Relaxed structures from a DFT study of C on Si's site near the interface of nitrided SiO2 on the polar faces of 4H-SiC

They can include metastable forms and reference structures, such as a clean host or a free molecule. Learned potentials proposed many of the starting structures, and made any amorphous part.

A periodic cell (C84H3N13O62Si121), relaxed in HSE06:
283
Lattice="11.0972 0 0 -0.4268 11.089 0 -0.4669 -0.38 26.8402" pbc="T T T"
C 7.99 0.7 0.569
C 2.033 2.062 0.735
C 3.288 7.293 0.716
C 0.204 7.942 0.708
C 10.131 2.939 0.829
C 6.338 6.515 0.777
C 1.216 5.059 0.895
N 8.377 8.785 0.925
N 5.407 9.566 0.9
N 10.545 10.968 0.93
N 5.009 1.377 0.957
N 7.099 3.608 1.01
N 4.197 4.285 1.007
N 9.25 5.821 1.044
N 2.451 10.249 0.971
Si 9.731 1.133 1.336
Si 5.028 7.854 1.313
Si 10.049 9.286 1.33
Si 7.105 10.007 1.285
Si 1.579 0.324 1.385
Si 6.683 1.903 1.383
Si 3.762 2.589 1.392
Si 8.049 7.074 1.435
Si 1.991 8.551 1.362
Si 4.141 10.758 1.393
Si 0.768 3.331 1.451
Si 8.78 4.135 1.468
Si 5.845 4.776 1.471
Si 2.948 5.518 1.453
Si -0.16 6.246 1.5
C 9.683 1.133 3.237
C 4.994 7.773 3.223
C 10.131 9.239 3.242
C 7.13 10.029 3.209
C 1.579 0.382 3.271
C 6.707 1.857 3.273
C 3.711 2.591 3.282
C 0.749 3.332 3.315
C 8.837 4.086 3.334
C 5.857 4.824 3.336
C 2.883 5.567 3.318
C 7.981 7.055 3.307
C 1.99 8.502 3.258
C 4.142 10.734 3.275
C -0.118 6.283 3.352
Si 6.277 0.139 3.899
Si 3.286 0.871 3.911
Si 0.301 1.605 3.904
Si 8.405 2.351 3.914
Si 5.416 3.085 3.933
Si 2.454 3.83 3.932
Si 7.559 5.325 3.949
Si 4.585 6.063 3.927
Si 1.592 6.79 3.932
Si 9.693 7.537 3.932
Si 6.7 8.297 3.881
Si 3.711 9.006 3.884
Si 0.726 9.751 3.907
Si 8.839 10.486 3.866
Si 10.557 4.553 3.958
C 6.275 0.136 5.795
C 3.29 0.874 5.798
C 0.297 1.608 5.79
C 8.405 2.348 5.802
C 5.406 3.086 5.831
C 2.447 3.838 5.809
C 10.567 4.553 5.845
C 7.559 5.318 5.827
C 4.583 6.064 5.809
C 1.59 6.799 5.817
C 9.695 7.537 5.815
C 6.697 8.281 5.785
C 3.713 9.005 5.786
C 0.734 9.764 5.816
C 8.837 10.478 5.768
Si 1.591 0.414 6.443
Si 9.686 1.108 6.401
Si 6.695 1.858 6.43
Si 0.764 3.309 6.449
Si 8.84 4.077 6.422
Si 5.847 4.817 6.436
Si 2.877 5.568 6.423
Si -0.12 6.298 6.426
Si 7.982 7.048 6.43
Si 4.996 7.785 6.426
Si 2.01 8.526 6.436
Si 10.124 9.265 6.426
Si 7.129 9.997 6.414
Si 4.141 10.729 6.418
Si 3.686 2.589 6.455
C 9.675 1.1 8.274
C 6.668 1.866 8.313
C 8.856 4.074 8.289
C 5.83 4.796 8.318
C 2.882 5.579 8.296
C -0.116 6.282 8.297
C 7.987 7.042 8.319
C 4.995 7.778 8.313
C 2.002 8.55 8.327
C 10.146 9.281 8.313
C 7.128 9.994 8.304
C 4.143 10.724 8.309
C 1.637 0.571 8.352
C 3.532 2.543 8.36
C 0.881 3.197 8.353
Si -0.093 -0.057 8.941
Si 7.968 0.631 8.935
Si 4.941 1.365 8.942
C 2.037 2.08 8.885
Si 10.134 2.808 8.871
Si 7.135 3.584 8.937
Si 1.196 5.058 8.896
Si 9.278 5.797 8.934
Si 6.265 6.538 8.946
Si 8.423 8.782 8.941
Si 5.422 9.495 8.946
Si 4.099 4.304 8.955
Si 3.287 7.299 8.958
Si 0.302 8.02 8.954
Si 2.43 10.293 8.959
C 2.029 2.092 10.518
C 10.077 2.834 10.71
C 1.168 5.118 10.747
C -0.116 -0.091 10.834
C 7.982 0.636 10.826
C 4.986 1.364 10.825
C 7.134 3.599 10.825
C 9.273 5.802 10.83
C 6.274 6.546 10.836
C 8.415 8.783 10.829
C 5.413 9.486 10.842
C 4.144 4.339 10.851
C 3.279 7.277 10.859
C 0.279 8.024 10.855
C 2.425 10.238 10.858
Si 0.741 3.329 11.076
Si 1.59 0.421 11.435
Si 9.703 1.147 11.431
Si 6.692 1.875 11.43
Si 3.681 2.602 11.393
Si 8.863 4.063 11.424
Si 7.991 7.049 11.427
Si 7.118 10.002 11.448
Si 5.862 4.824 11.469
Si 2.843 5.546 11.486
Si -0.118 6.281 11.477
Si 4.986 7.754 11.488
Si 1.984 8.503 11.477
Si 10.118 9.287 11.467
Si 4.139 10.728 11.456
C 0.762 3.299 12.808
C 9.725 1.17 13.324
C 6.681 1.885 13.296
C 3.675 2.605 13.316
C 8.908 4.046 13.336
C 8.001 7.059 13.29
C 7.108 10.01 13.332
C 4.137 10.71 13.339
C 1.595 0.424 13.442
C 5.907 4.832 13.381
C 2.826 5.501 13.418
C -0.124 6.247 13.424
C 4.969 7.721 13.407
C 1.968 8.485 13.36
C 10.111 9.314 13.373
Si 2.215 3.729 13.846
Si -0.359 4.368 13.84
Si 6.252 0.163 13.933
Si 0.363 1.835 13.853
Si 8.405 2.358 13.911
Si 7.671 5.33 13.909
Si 9.681 7.581 13.943
Si 3.684 8.983 13.917
Si 8.801 10.555 13.935
Si 3.331 0.891 13.97
Si 5.411 3.126 13.959
Si 4.553 5.961 14.044
Si 6.701 8.264 13.959
Si 0.72 9.748 14.04
Si 1.567 6.731 14.072
C 0.736 3.298 15.129
H 6.716 8.259 15.439
O 8.381 2.195 15.549
O 7.971 5.453 15.52
O 3.486 8.944 15.539
O 3.629 0.979 15.594
O 8.541 10.745 15.567
N 6.292 0.42 15.673
N 5.349 3.109 15.722
O 4.55 5.681 15.684
N 9.513 7.78 15.655
N 1.631 6.803 15.85
N 0.738 9.438 15.789
Si 7.912 0.761 16.176
H 0.708 3.282 16.216
Si 5.041 1.472 16.265
Si 2.128 8.446 16.27
Si 8.998 6.323 16.416
Si 5.011 4.498 16.717
O 10.368 5.45 16.69
Si -0.613 8.785 16.677
Si 0.613 6.268 17.17
O 6.129 5.174 17.691
O 8.225 6.771 17.733
O 0.033 7.696 17.705
O 7.907 0.874 17.755
O 3.93 3.936 17.831
O 2.577 8.444 17.799
O 9.794 9.709 17.811
O 4.89 1.521 17.881
Si 6.882 6.345 18.508
O 1.155 5.671 18.602
Si 3.993 2.587 18.741
O 5.965 7.668 18.691
O 0.271 0.674 18.832
O 2.508 1.995 18.946
Si 10.014 10.481 19.209
Si 7.618 0.375 19.253
Si 2.46 8.865 19.337
O 6.023 10.336 19.294
O 2.062 10.431 19.363
Si 1.717 0.752 19.562
Si 5.531 8.838 19.724
O 8.992 -0.268 19.758
O 7.447 5.804 19.915
Si 0.68 6.386 20.021
O 3.941 8.78 19.962
O 7.414 1.714 20.128
O 10.142 6.208 20.119
O 1.424 7.849 20.072
O 4.613 2.773 20.213
O -0.379 9.838 20.56
Si 8.805 5.504 20.742
O 8.923 3.876 20.842
O 6.207 8.471 21.136
O 1.424 0.882 21.162
Si 7.911 2.699 21.324
O 1.188 5.687 21.397
Si 5.123 2.608 21.734
Si 0.209 10.701 21.826
O 6.54 3.383 21.87
O 5.444 1.077 22.174
O 8.563 6.097 22.216
O 7.623 10.411 22.16
O 8.628 1.835 22.495
Si 6.616 9.206 22.496
O 10.528 0.081 22.769
O 3.993 3.121 22.752
O 1.257 9.938 22.801
Si 8.969 0.335 23.003
Si 1.294 5.785 23.002
O 5.34 9.819 23.266
O 7.344 8.142 23.421
Si 5.293 0.239 23.55
O 1.842 4.37 23.52
Si 7.734 6.593 23.489
O 2.341 6.918 23.469
O 6.402 5.698 23.696
O -0.088 6.112 23.763
O 3.734 0.216 23.882
Si 3.188 3.665 24.031
Si 2.036 10.368 24.162
O 8.619 0.02 24.569
O 4.584 7.318 24.7
O 6.146 0.868 24.797
O 4.194 4.686 24.779
Si 5.292 5.865 24.847
O 8.646 6.538 24.802
Si 2.989 7.529 24.806
O 2.557 9.06 24.928
O 1.518 0.147 25.135
O 2.645 2.548 25.07
Si 10.127 6.05 25.117
O -0.047 2.173 25.241
O 8.28 2.363 25.376
Si 7.607 0.864 25.528
O 9.975 4.474 25.498
Si 1.432 1.664 25.696
Si 9.737 2.914 25.852
O 6.1 5.868 26.238
O 2.54 6.728 26.152
O -0.303 7.139 26.156
H 0.786 4.688 26.646

A periodic cell (C84H3N13O62Si121, charge -1, net moment 1 μB), relaxed in HSE06:
283
Lattice="11.0972 0 0 -0.4268 11.089 0 -0.4669 -0.38 26.8402" pbc="T T T"
C 7.979 0.714 0.573
C 2.02 2.075 0.741
C 3.275 7.305 0.723
C 0.192 7.96 0.705
C 10.118 2.954 0.83
C 6.323 6.529 0.78
C 1.2 5.074 0.895
N 8.365 8.801 0.923
N 5.394 9.579 0.902
N 10.534 10.986 0.931
N 4.993 1.391 0.961
N 7.079 3.621 1
N 4.179 4.298 1.008
N 9.234 5.838 1.033
N 2.437 10.264 0.976
Si 9.721 1.149 1.349
Si 5.013 7.867 1.323
Si 10.037 9.303 1.335
Si 7.093 10.02 1.293
Si 1.566 0.34 1.4
Si 6.667 1.918 1.389
Si 3.747 2.603 1.407
Si 8.034 7.09 1.437
Si 1.977 8.566 1.369
Si 4.127 10.772 1.403
Si 0.753 3.348 1.462
Si 8.76 4.151 1.465
Si 5.827 4.787 1.476
Si 2.93 5.529 1.464
Si -0.175 6.266 1.498
C 9.673 1.152 3.244
C 4.979 7.784 3.226
C 10.12 9.259 3.242
C 7.119 10.045 3.211
C 1.566 0.4 3.281
C 6.693 1.872 3.275
C 3.694 2.605 3.292
C 0.729 3.352 3.32
C 8.812 4.104 3.321
C 5.837 4.835 3.336
C 2.864 5.576 3.325
C -0.135 6.309 3.339
C 7.964 7.071 3.303
C 1.976 8.516 3.262
C 4.13 10.746 3.28
Si 6.266 0.154 3.906
Si 3.274 0.883 3.926
Si 0.291 1.628 3.93
Si 8.393 2.37 3.919
Si 5.399 3.097 3.947
Si 10.527 4.582 3.948
Si 4.565 6.074 3.935
Si 1.574 6.802 3.938
Si 9.676 7.559 3.933
Si 6.686 8.312 3.886
Si 3.697 9.018 3.892
Si 0.715 9.768 3.921
Si 8.828 10.505 3.875
Si 2.432 3.84 3.959
Si 7.538 5.342 3.95
C 6.27 0.146 5.797
C 3.288 0.876 5.807
C 0.296 1.635 5.814
C 8.396 2.368 5.801
C 5.39 3.09 5.843
C 2.422 3.839 5.833
C 10.519 4.599 5.802
C 7.527 5.34 5.821
C 4.56 6.071 5.811
C 1.571 6.808 5.817
C 9.673 7.569 5.81
C 6.681 8.297 5.784
C 3.703 9.01 5.789
C 0.73 9.78 5.827
C 8.829 10.501 5.77
Si 9.687 1.133 6.413
Si 6.694 1.867 6.438
Si 8.813 4.107 6.421
Si 5.82 4.825 6.445
Si 2.854 5.567 6.436
Si -0.151 6.325 6.425
Si 7.964 7.066 6.43
Si 4.983 7.788 6.431
Si 2.001 8.528 6.444
Si 10.116 9.292 6.435
Si 7.126 10.011 6.418
Si 4.141 10.73 6.428
Si 1.595 0.433 6.471
Si 3.667 2.584 6.484
Si 0.703 3.369 6.496
C 9.694 1.135 8.279
C 6.702 1.857 8.316
C 0.6 3.473 8.292
C 8.76 4.117 8.281
C 5.78 4.791 8.325
C 2.85 5.56 8.301
C -0.161 6.378 8.289
C 7.965 7.063 8.317
C 4.988 7.769 8.316
C 2.013 8.518 8.331
C 10.149 9.331 8.32
C 7.137 10.001 8.307
C 4.168 10.7 8.315
C 1.713 0.503 8.384
C 3.601 2.468 8.392
Si 10.079 2.894 8.837
Si 8.001 0.638 8.933
Si 7.096 3.594 8.932
Si 1.109 5.111 8.86
Si 9.255 5.819 8.918
Si 6.252 6.529 8.944
Si 0.292 8.059 8.949
Si 8.431 8.796 8.939
Si 5.439 9.479 8.947
Si -0.062 -0.015 8.951
Si 5.002 1.33 8.953
Si 4.058 4.272 8.965
Si 3.281 7.267 8.956
Si 2.467 10.234 8.97
C 2.422 1.707 9.061
C 2.134 1.99 10.537
C 10.077 2.831 10.685
C 1.17 5.118 10.722
C -0.088 -0.089 10.846
C 8.005 0.623 10.827
C 5.028 1.338 10.838
C 7.136 3.588 10.823
C 9.276 5.8 10.819
C 6.281 6.532 10.836
C 8.43 8.777 10.831
C 5.434 9.467 10.847
Si 0.786 3.285 10.943
C 4.144 4.312 10.862
C 3.292 7.256 10.86
C 0.29 8.023 10.855
C 2.454 10.197 10.871
Si 9.724 1.151 11.414
Si 6.721 1.861 11.432
Si 3.728 2.567 11.424
Si 8.876 4.054 11.401
Si 8.001 7.04 11.419
Si 7.136 9.993 11.447
Si 1.628 0.378 11.466
Si 5.866 4.808 11.465
Si 2.839 5.527 11.468
Si -0.108 6.269 11.454
Si 4.996 7.737 11.485
Si 1.999 8.476 11.48
Si 10.134 9.284 11.463
Si 4.163 10.706 11.462
C 0.803 3.262 12.716
C 9.746 1.159 13.313
C 6.708 1.871 13.304
C 3.71 2.584 13.337
C 8.927 4.034 13.317
C 8.015 7.045 13.286
C 7.128 9.997 13.335
C 5.923 4.816 13.382
C 2.838 5.483 13.406
C -0.109 6.23 13.407
C 4.984 7.704 13.409
C 1.984 8.461 13.369
C 10.129 9.299 13.377
C 4.159 10.691 13.352
C 1.62 0.395 13.461
Si 0.389 1.822 13.805
Si 2.23 3.707 13.798
Si -0.329 4.341 13.765
Si 6.275 0.149 13.935
Si 8.434 2.349 13.902
Si 7.691 5.313 13.896
Si 9.698 7.561 13.931
Si 3.7 8.962 13.921
Si 8.823 10.546 13.929
Si 3.354 0.87 13.984
Si 5.439 3.111 13.965
Si 4.564 5.942 14.034
Si 6.717 8.248 13.955
Si 0.736 9.726 14.046
Si 1.579 6.705 14.063
C 0.751 3.289 15.061
H 6.734 8.242 15.437
O 8.411 2.191 15.546
O 7.982 5.431 15.514
O 3.501 8.918 15.546
O 3.654 0.96 15.612
O 8.568 10.739 15.567
N 6.318 0.409 15.681
N 5.379 3.095 15.733
O 4.556 5.664 15.681
N 9.532 7.752 15.65
N 0.75 9.415 15.799
N 1.638 6.776 15.851
H 0.711 3.281 16.147
Si 7.941 0.759 16.169
Si 5.068 1.459 16.271
Si 2.138 8.419 16.265
Si 9.012 6.296 16.406
Si 5.02 4.484 16.711
O 10.377 5.422 16.701
Si -0.602 8.758 16.676
Si 0.621 6.245 17.168
O 6.128 5.169 17.696
O 8.238 6.75 17.724
O 0.039 7.67 17.712
O 7.935 0.876 17.752
O 3.936 3.923 17.827
O 2.583 8.422 17.799
O 9.799 9.679 17.815
O 4.911 1.511 17.891
Si 6.891 6.34 18.497
O 1.16 5.654 18.609
Si 4.002 2.575 18.734
O 5.983 7.671 18.68
O 0.278 0.652 18.821
O 2.517 1.977 18.938
Si 7.631 0.375 19.243
Si 10.019 10.463 19.203
Si 2.468 8.851 19.331
O 6.032 10.337 19.285
O 2.07 10.416 19.366
Si 1.722 0.737 19.552
Si 5.542 8.839 19.712
O 8.999 -0.276 19.757
O 7.448 5.809 19.913
Si 0.682 6.38 20.019
O 3.953 8.772 19.953
O 7.422 1.711 20.125
O 10.143 6.208 20.122
O 1.434 7.839 20.075
O 4.606 2.771 20.215
O -0.377 9.828 20.562
Si 8.804 5.507 20.741
O 8.92 3.878 20.84
O 6.215 8.477 21.127
O 1.421 0.877 21.152
Si 7.91 2.698 21.32
O 1.183 5.684 21.4
Si 5.117 2.608 21.734
Si 0.206 10.701 21.824
O 6.537 3.381 21.864
O 5.44 1.078 22.173
O 8.555 6.098 22.215
O 7.619 10.419 22.161
O 8.627 1.841 22.494
Si 6.614 9.211 22.491
O 10.523 0.084 22.762
O 3.989 3.123 22.753
O 1.253 9.945 22.803
Si 8.966 0.341 23.007
Si 1.284 5.788 23.005
O 5.334 9.82 23.256
O 7.34 8.146 23.414
O 1.839 4.374 23.519
Si 7.727 6.596 23.488
O 2.325 6.927 23.472
Si 5.291 0.241 23.55
O 6.393 5.705 23.696
O -0.1 6.112 23.762
O 3.731 0.219 23.881
Si 3.183 3.668 24.034
Si 2.029 10.378 24.167
O 8.616 0.026 24.572
O 4.571 7.324 24.681
O 6.145 0.868 24.793
O 4.189 4.691 24.775
Si 5.282 5.875 24.847
O 8.638 6.545 24.799
Si 2.978 7.535 24.809
O 2.549 9.068 24.928
O 1.511 0.159 25.133
O 2.637 2.552 25.069
Si 10.119 6.058 25.122
O -0.054 2.183 25.241
O 8.275 2.367 25.37
Si 7.603 0.87 25.538
O 9.964 4.48 25.493
Si 1.422 1.674 25.708
Si 9.73 2.922 25.859
O -0.312 7.156 26.148
O 6.084 5.888 26.237
O 2.538 6.735 26.154
H 0.777 4.698 26.646

A periodic cell (C84H3N13O62Si121, charge -2), relaxed in HSE06:
283
Lattice="11.0972 0 0 -0.4268 11.089 0 -0.4669 -0.38 26.8402" pbc="T T T"
C 7.976 0.717 0.572
C 2.017 2.079 0.742
C 3.273 7.309 0.725
C 0.19 7.963 0.707
C 10.114 2.957 0.83
C 6.319 6.534 0.782
C 1.197 5.078 0.894
N 8.362 8.803 0.921
N 5.391 9.582 0.9
N 10.531 10.989 0.929
N 4.99 1.395 0.958
N 7.077 3.626 0.996
N 4.176 4.302 1.005
N 9.232 5.842 1.03
N 2.434 10.268 0.972
Si 5.011 7.871 1.33
Si 10.034 9.307 1.341
Si 7.09 10.021 1.299
Si 1.562 0.343 1.407
Si 9.718 1.151 1.354
Si 6.663 1.923 1.393
Si 3.745 2.607 1.414
Si 8.032 7.093 1.442
Si 1.975 8.57 1.373
Si 4.123 10.776 1.409
Si 0.749 3.353 1.467
Si 8.756 4.155 1.47
Si 5.823 4.79 1.48
Si 2.926 5.532 1.47
Si -0.178 6.27 1.504
C 9.669 1.156 3.243
C 4.977 7.788 3.227
C 10.117 9.262 3.241
C 7.116 10.048 3.209
C 1.562 0.404 3.282
C 6.69 1.877 3.272
C 3.69 2.609 3.293
C 0.726 3.357 3.318
C 8.809 4.107 3.321
C 5.834 4.839 3.335
C 2.861 5.581 3.325
C -0.138 6.313 3.34
C 7.961 7.074 3.303
C 1.972 8.52 3.259
C 4.126 10.75 3.281
Si 6.264 0.159 3.911
Si 3.27 0.888 3.936
Si 0.287 1.634 3.936
Si 8.388 2.373 3.926
Si 4.562 6.076 3.941
Si 1.572 6.808 3.946
Si 9.673 7.563 3.939
Si 6.683 8.316 3.891
Si 3.693 9.021 3.898
Si 0.713 9.771 3.928
Si 8.826 10.509 3.88
Si 5.396 3.099 3.954
Si 2.428 3.844 3.966
Si 10.524 4.586 3.956
Si 7.534 5.345 3.956
C 6.27 0.15 5.791
C 3.284 0.88 5.81
C 0.29 1.642 5.81
C 8.389 2.37 5.803
C 5.388 3.093 5.842
C 2.417 3.844 5.832
C 10.516 4.603 5.805
C 7.523 5.343 5.822
C 4.557 6.073 5.812
C 1.569 6.816 5.82
C 9.67 7.573 5.81
C 6.679 8.3 5.785
C 3.7 9.011 5.784
C 0.727 9.782 5.824
C 8.827 10.504 5.77
Si 9.684 1.138 6.42
Si 8.809 4.109 6.427
Si 2.849 5.571 6.443
Si -0.151 6.33 6.431
Si 7.962 7.068 6.434
Si 4.979 7.792 6.436
Si 10.117 9.296 6.44
Si 7.123 10.016 6.423
Si 4.143 10.729 6.43
Si 1.587 0.435 6.485
Si 6.684 1.867 6.458
Si 3.664 2.591 6.5
Si 0.703 3.37 6.509
Si 5.816 4.824 6.451
Si 2.001 8.538 6.467
C 9.682 1.137 8.28
C 6.682 1.845 8.329
C 0.589 3.485 8.299
C 8.75 4.118 8.284
C 5.778 4.792 8.327
C 2.848 5.571 8.303
C -0.162 6.39 8.292
C 7.964 7.063 8.318
C 4.991 7.765 8.318
C 2.026 8.543 8.346
C 10.147 9.333 8.322
C 7.142 9.999 8.308
C 4.192 10.68 8.289
C 1.68 0.488 8.362
C 3.616 2.494 8.377
Si 10.072 2.896 8.835
Si -0.057 -0.006 8.941
Si 7.989 0.645 8.93
Si 7.083 3.579 8.929
Si 1.107 5.118 8.858
Si 9.255 5.82 8.915
Si 6.25 6.525 8.942
Si 0.308 8.075 8.945
Si 8.435 8.797 8.937
Si 5.44 9.478 8.938
Si 4.913 1.311 8.97
Si 4.049 4.264 8.955
Si 3.274 7.281 8.953
Si 2.483 10.337 8.987
C 2.619 1.51 9.144
C 2.156 1.966 10.537
C 10.078 2.829 10.682
C 1.171 5.117 10.719
C -0.083 -0.088 10.844
C 8.008 0.621 10.829
C 7.136 3.586 10.824
C 9.277 5.799 10.817
C 6.283 6.529 10.837
C 8.433 8.775 10.831
C 5.436 9.465 10.845
C 5.034 1.335 10.853
Si 0.806 3.266 10.903
C 4.142 4.306 10.861
C 3.295 7.255 10.862
C 0.293 8.024 10.856
C 2.456 10.193 10.886
Si 9.727 1.149 11.405
Si 6.723 1.858 11.429
Si 3.729 2.556 11.431
Si 8.877 4.051 11.392
Si -0.104 6.269 11.443
Si 8.003 7.039 11.414
Si 7.137 9.992 11.441
Si 1.639 0.376 11.473
Si 5.863 4.803 11.457
Si 2.841 5.525 11.458
Si 4.997 7.737 11.479
Si 2.003 8.477 11.477
Si 10.14 9.287 11.456
Si 4.161 10.708 11.461
C 0.812 3.253 12.692
C 9.75 1.157 13.31
C 6.714 1.868 13.308
C 8.93 4.032 13.312
C 8.018 7.043 13.285
C 7.132 9.994 13.335
C 3.717 2.583 13.35
C 5.926 4.812 13.382
C 2.841 5.48 13.404
C -0.107 6.227 13.402
C 4.988 7.701 13.409
C 1.986 8.456 13.376
C 10.132 9.296 13.377
C 4.163 10.687 13.361
C 1.622 0.39 13.476
Si -0.321 4.335 13.742
Si 0.394 1.82 13.793
Si 2.232 3.702 13.785
Si 6.28 0.146 13.932
Si 8.441 2.347 13.896
Si 7.694 5.309 13.889
Si 9.702 7.556 13.923
Si 3.704 8.958 13.921
Si 8.828 10.545 13.923
Si 3.357 0.868 13.988
Si 5.444 3.107 13.963
Si 4.567 5.939 14.027
Si 6.72 8.247 13.951
Si 0.739 9.724 14.046
Si 1.581 6.699 14.055
C 0.751 3.292 15.045
H 6.74 8.241 15.434
O 8.421 2.191 15.546
O 7.982 5.424 15.512
O 3.661 0.956 15.622
N 9.539 7.743 15.649
O 3.507 8.907 15.551
O 8.575 10.736 15.567
N 6.327 0.406 15.685
N 5.39 3.092 15.739
O 4.559 5.662 15.68
N 0.753 9.408 15.806
N 1.636 6.767 15.853
H 0.706 3.289 16.131
Si 7.95 0.759 16.161
Si 5.077 1.456 16.269
Si 2.14 8.409 16.258
Si 9.014 6.289 16.399
Si 5.022 4.481 16.704
O 10.374 5.413 16.712
Si -0.598 8.748 16.674
Si 0.62 6.239 17.166
O 7.947 0.876 17.748
O 6.124 5.166 17.701
O 8.239 6.744 17.721
O 0.037 7.662 17.719
O 3.937 3.921 17.826
O 2.582 8.412 17.798
O 9.799 9.668 17.818
O 4.92 1.509 17.894
Si 6.892 6.338 18.491
O 1.159 5.649 18.612
Si 4.005 2.572 18.727
O 5.985 7.671 18.678
O 0.278 0.648 18.818
O 2.52 1.972 18.935
Si 7.635 0.375 19.235
Si 10.018 10.457 19.199
Si 2.469 8.846 19.325
O 6.036 10.338 19.281
O 2.069 10.412 19.366
Si 1.723 0.733 19.547
Si 5.543 8.84 19.706
O 9.001 -0.276 19.758
O 7.446 5.812 19.912
O 3.954 8.774 19.949
Si 0.681 6.38 20.015
O 7.423 1.71 20.12
O 10.14 6.211 20.124
O 1.437 7.838 20.078
O 4.601 2.77 20.213
O -0.378 9.826 20.561
Si 8.8 5.509 20.738
O 8.917 3.879 20.837
O 1.42 0.877 21.147
O 6.214 8.479 21.124
Si 7.908 2.698 21.316
O 1.177 5.685 21.4
Si 5.114 2.608 21.731
Si 0.205 10.702 21.821
O 6.534 3.381 21.859
O 5.44 1.079 22.171
O 8.552 6.096 22.214
O 7.619 10.419 22.161
O 8.624 1.841 22.49
Si 6.612 9.212 22.488
O 10.521 0.087 22.758
O 3.988 3.123 22.752
O 1.251 9.949 22.802
Si 8.963 0.343 23.008
Si 1.278 5.79 23.006
O 5.332 9.822 23.252
O 7.337 8.145 23.41
Si 5.291 0.243 23.55
O 1.839 4.376 23.514
Si 7.726 6.595 23.489
O 2.315 6.932 23.471
O 6.393 5.703 23.696
O -0.105 6.11 23.762
O 3.73 0.222 23.875
Si 3.18 3.668 24.034
Si 2.028 10.383 24.166
O 8.613 0.025 24.57
O 4.567 7.325 24.66
O 6.147 0.868 24.789
O 4.188 4.692 24.77
Si 5.279 5.878 24.846
O 8.637 6.549 24.798
Si 2.976 7.538 24.808
O 2.551 9.072 24.922
O 1.508 0.165 25.128
O 2.634 2.552 25.064
Si 10.116 6.058 25.128
O -0.056 2.186 25.24
O 8.276 2.365 25.365
Si 7.603 0.87 25.544
O 9.957 4.479 25.486
Si 1.419 1.677 25.714
Si 9.727 2.922 25.864
O -0.313 7.158 26.146
O 6.077 5.901 26.235
O 2.543 6.739 26.152
H 0.774 4.703 26.646
